Relaxed structures from a DFT study of SiMe3F adsorbed on Si(100)-(2×1), with one Cl on each dimer atom

They can include metastable forms and reference structures, such as a clean host or a free molecule. Learned potentials proposed many of the starting structures, and made any amorphous part.

A slab (C3Cl8FH25Si57), relaxed in r2SCAN+rVV10 with the first 32 atoms held:
94
Lattice="10.8715 0 0 0 10.8715 0 0 0 32" pbc="T T F"
H 0.805 0.805 5.004
H 6.24 0.804 5
H 1.913 1.913 5.004
H 7.35 1.914 5
H 3.523 3.523 5.004
H 8.958 3.522 5
H 4.63 4.63 5.004
H 10.068 4.632 5
H 0.804 6.24 5
H 6.241 6.241 5.004
H 7.348 7.348 5.004
H 1.914 7.35 5
H 3.522 8.958 5
H 8.959 8.959 5.004
H 4.632 10.068 5
H 10.066 10.066 5.004
Si 0 0 5.927
Si 5.436 0 5.927
Si 2.718 2.718 5.927
Si 8.154 2.718 5.927
Si 0 5.436 5.927
Si 5.436 5.436 5.927
Si 2.718 8.154 5.927
Si 8.154 8.154 5.927
Si 4.077 1.359 7.286
Si 9.513 1.359 7.286
Si 1.359 4.077 7.286
Si 6.795 4.077 7.286
Si 4.077 6.795 7.286
Si 9.513 6.795 7.286
Si 1.359 9.513 7.286
Si 6.795 9.513 7.286
Si 8.133 0.022 8.643
Si 5.458 2.696 8.643
Si 10.85 2.739 8.642
Si 8.176 5.414 8.643
Si 2.696 5.458 8.642
Si 0.022 8.132 8.643
Si 5.414 8.176 8.642
Si 2.74 10.85 8.643
Si 1.359 1.36 9.923
Si 4.077 4.079 9.921
Si 6.794 6.795 9.921
Si 9.513 9.513 9.923
Si 6.796 1.359 10.077
Si 9.513 4.076 10.077
Si 1.359 6.794 10.077
Si 4.078 9.512 10.077
Si 0.001 0 11.246
Si 2.717 2.721 11.243
Si 5.437 5.436 11.244
Si 8.151 8.155 11.244
Si 5.438 0 11.473
Si 8.155 2.718 11.476
Si 0.001 5.434 11.473
Si 2.72 8.152 11.473
Si 9.579 1.293 12.729
Si 4.013 1.428 12.717
Si 1.425 4.011 12.729
Si 6.729 4.142 12.726
Si 4.143 6.728 12.725
Si 9.444 6.857 12.719
Si 6.859 9.448 12.729
Si 1.297 9.577 12.723
Si 2.223 0.502 13.932
Si 0.509 2.209 13.94
Si 4.933 3.22 13.94
Si 3.223 4.932 13.941
Si 7.649 5.94 13.938
Si 5.937 7.651 13.941
Si 10.367 8.653 13.926
Si 8.66 10.366 13.941
Cl 2.751 0.03 15.863
Cl 0.022 2.691 15.883
Cl 5.432 2.719 15.872
Cl 2.731 5.437 15.875
Cl 8.151 5.441 15.872
Cl 5.435 8.148 15.875
Cl 10.862 8.14 15.86
Cl 8.184 10.848 15.885
H 2.532 8.258 17.43
H 0.374 10.604 17.704
C 2.408 8.096 18.503
H 1.642 7.328 18.636
C 0.341 10.387 18.773
H 3.349 7.698 18.891
H 10.383 9.696 18.945
F 3.104 10.744 19.035
H 0.114 0.446 19.297
Si 1.947 9.672 19.375
C 1.938 9.448 21.219
H 1.175 8.726 21.522
H 2.902 9.083 21.576
H 1.725 10.39 21.728

A slab (C3Cl8FH25Si57), relaxed in r2SCAN+rVV10 with the first 32 atoms held:
94
Lattice="10.8715 0 0 0 10.8715 0 0 0 32" pbc="T T F"
H 0.805 0.805 5.004
H 6.24 0.804 5
H 1.913 1.913 5.004
H 7.35 1.914 5
H 3.523 3.523 5.004
H 8.958 3.522 5
H 4.63 4.63 5.004
H 10.068 4.632 5
H 0.804 6.24 5
H 6.241 6.241 5.004
H 7.348 7.348 5.004
H 1.914 7.35 5
H 3.522 8.958 5
H 8.959 8.959 5.004
H 4.632 10.068 5
H 10.066 10.066 5.004
Si 0 0 5.927
Si 5.436 0 5.927
Si 2.718 2.718 5.927
Si 8.154 2.718 5.927
Si 0 5.436 5.927
Si 5.436 5.436 5.927
Si 2.718 8.154 5.927
Si 8.154 8.154 5.927
Si 4.077 1.359 7.286
Si 9.513 1.359 7.286
Si 1.359 4.077 7.286
Si 6.795 4.077 7.286
Si 4.077 6.795 7.286
Si 9.513 6.795 7.286
Si 1.359 9.513 7.286
Si 6.795 9.513 7.286
Si 8.132 0.022 8.643
Si 5.458 2.696 8.644
Si 10.85 2.74 8.642
Si 8.176 5.414 8.643
Si 2.697 5.457 8.644
Si 0.022 8.133 8.644
Si 5.414 8.175 8.642
Si 2.74 10.85 8.643
Si 1.359 1.36 9.922
Si 4.077 4.076 9.925
Si 6.794 6.794 9.922
Si 9.512 9.513 9.924
Si 6.795 1.359 10.079
Si 9.514 4.077 10.077
Si 1.359 6.794 10.078
Si 4.077 9.512 10.077
Si 0 0.002 11.245
Si 2.718 2.716 11.247
Si 5.438 5.436 11.246
Si 8.151 8.154 11.245
Si 8.156 2.719 11.475
Si 0.001 5.435 11.475
Si 2.719 8.153 11.475
Si 5.435 10.87 11.475
Si 9.58 1.296 12.728
Si 4.011 1.42 12.728
Si 1.425 4.01 12.728
Si 6.733 4.143 12.727
Si 4.144 6.728 12.727
Si 9.445 6.859 12.723
Si 6.857 9.446 12.728
Si 1.295 9.58 12.723
Si 2.214 0.501 13.945
Si 0.505 2.215 13.945
Si 4.938 3.215 13.936
Si 3.229 4.926 13.936
Si 7.652 5.94 13.944
Si 5.938 7.649 13.945
Si 10.365 8.661 13.928
Si 8.655 10.37 13.937
Cl 0.01 2.721 15.879
Cl 5.432 2.721 15.871
Cl 2.764 5.392 15.884
Cl 8.162 5.448 15.878
Cl 5.431 8.142 15.88
Cl 10.86 8.168 15.866
Cl 2.703 10.861 15.879
Cl 8.166 10.86 15.877
H 0.233 5.6 17.466
H 2.489 7.87 17.577
C 0.067 5.78 18.53
H 10.117 6.495 18.621
C 2.245 7.985 18.635
H 1.512 8.791 18.72
H 10.612 4.839 18.981
F 2.746 5.287 19.146
H 3.153 8.305 19.153
Si 1.604 6.402 19.37
C 1.349 6.565 21.203
H 0.581 7.309 21.428
H 1.032 5.617 21.641
H 2.269 6.875 21.703

A slab (C3Cl8FH25Si57), relaxed in r2SCAN+rVV10 with the first 32 atoms held:
94
Lattice="10.8715 0 0 0 10.8715 0 0 0 32" pbc="T T F"
H 0.805 0.805 5.004
H 6.24 0.804 5
H 1.913 1.913 5.004
H 7.35 1.914 5
H 3.523 3.523 5.004
H 8.958 3.522 5
H 4.63 4.63 5.004
H 10.068 4.632 5
H 0.804 6.24 5
H 6.241 6.241 5.004
H 7.348 7.348 5.004
H 1.914 7.35 5
H 3.522 8.958 5
H 8.959 8.959 5.004
H 4.632 10.068 5
H 10.066 10.066 5.004
Si 0 0 5.927
Si 5.436 0 5.927
Si 2.718 2.718 5.927
Si 8.154 2.718 5.927
Si 0 5.436 5.927
Si 5.436 5.436 5.927
Si 2.718 8.154 5.927
Si 8.154 8.154 5.927
Si 4.077 1.359 7.286
Si 9.513 1.359 7.286
Si 1.359 4.077 7.286
Si 6.795 4.077 7.286
Si 4.077 6.795 7.286
Si 9.513 6.795 7.286
Si 1.359 9.513 7.286
Si 6.795 9.513 7.286
Si 8.132 0.022 8.643
Si 5.458 2.696 8.642
Si 10.85 2.74 8.643
Si 8.176 5.414 8.642
Si 2.696 5.457 8.643
Si 0.022 8.133 8.642
Si 5.415 8.176 8.643
Si 2.74 10.85 8.642
Si 1.359 1.357 9.922
Si 4.077 4.076 9.922
Si 6.796 6.795 9.922
Si 9.513 9.513 9.923
Si 6.795 1.36 10.078
Si 9.511 4.077 10.077
Si 1.358 6.795 10.076
Si 4.077 9.514 10.076
Si 0 0 11.245
Si 2.719 2.714 11.243
Si 5.438 5.434 11.242
Si 8.156 8.152 11.245
Si 5.436 0.002 11.474
Si 8.153 2.719 11.476
Si 10.869 5.437 11.473
Si 2.716 8.157 11.471
Si 9.579 1.294 12.727
Si 4.011 1.424 12.73
Si 1.421 4.008 12.716
Si 6.729 4.144 12.729
Si 4.143 6.733 12.716
Si 9.447 6.86 12.73
Si 6.862 9.45 12.721
Si 1.293 9.579 12.727
Si 2.214 0.503 13.944
Si 0.504 2.216 13.94
Si 4.928 3.226 13.94
Si 3.217 4.935 13.918
Si 7.647 5.943 13.943
Si 5.938 7.654 13.929
Si 10.369 8.658 13.942
Si 8.656 10.369 13.94
Cl 2.695 5.437 15.848
Cl 0.008 2.721 15.873
Cl 5.406 2.752 15.886
Cl 8.122 5.458 15.886
Cl 5.43 8.157 15.859
Cl 10.868 8.165 15.879
Cl 2.705 10.867 15.877
Cl 8.153 10.868 15.872
H 2.813 7.923 17.519
H 5.041 5.543 17.771
H 3.854 8.93 18.527
C 3.075 8.164 18.551
H 1.998 4.999 18.672
H 6.004 6.665 18.733
C 5.201 5.926 18.782
H 2.193 8.601 19.026
H 5.547 5.096 19.402
Si 3.647 6.661 19.488
C 2.295 5.396 19.645
H 1.409 5.827 20.115
H 2.621 4.553 20.259
F 4.001 7.158 20.977
